Relaxed crystal structures

Ni3AlO6 (R3), relaxed in r2SCAN+U:
{"group": "R3", "cell": {"a": 4.847, "c": 13.288}, "sites": [["Al", "3a", 0, 0, 0.352], ["Ni", "3a", 0, 0, 0.153], ["Ni", "3a", 0, 0, 0.6587], ["Ni", "3a", 0, 0, 0.8544], ["O", "9b", 0.2979, -0.0104, 0.2568], ["O", "9b", 0.6984, 0.0098, 0.7497]]}

LiTi3O6 (C2/m), relaxed in r2SCAN:
{"group": "C2/m", "cell": {"a": 9.961, "b": 3.807, "c": 11.976, "beta": 113.13}, "sites": [["Li", "4i", 0.8308, 0, 0.1958], ["Ti", "4i", 0.3876, 0, 0.0405], ["Ti", "4i", 0.3705, 0, 0.3864], ["Ti", "4i", 0.3897, 0, 0.7111], ["O", "4i", 0.6032, 0, 0.1208], ["O", "4i", 0.5848, 0, 0.4458], ["O", "4i", 0.5991, 0, 0.7788], ["O", "4i", 0.1568, 0, 0.9617], ["O", "4i", 0.1523, 0, 0.3056], ["O", "4i", 0.1667, 0, 0.6397]]}

NaNi3O6 (C2/m), relaxed in r2SCAN:
{"group": "C2/m", "cell": {"a": 4.915, "b": 8.295, "c": 5.896, "beta": 107.5}, "sites": [["Na", "2a", 0, 0, 0], ["Ni", "2d", 0, 0.5, 0.5], ["Ni", "4h", 0, 0.1663, 0.5], ["O", "4i", 0.2044, 0, 0.6798], ["O", "8j", 0.2318, 0.3341, 0.6683]]}

Mn3O5(OH) (Pnma), relaxed in r2SCAN:
{"group": "Pnma", "cell": {"a": 9.415, "b": 8.549, "c": 4.661}, "sites": [["Mn", "4c", 0.8545, 0.25, -0.0426], ["Mn", "8d", 0.8644, 0.5793, -0.0486], ["O", "4c", 0.2179, 0.25, 0.8697], ["O", "8d", 0.2289, 0.5771, 0.8497], ["O", "4c", 0.0372, 0.25, 0.2525], ["O", "8d", 0.0261, 0.5888, 0.1999], ["H", "4c", 0.0316, 0.25, 0.4612]]}
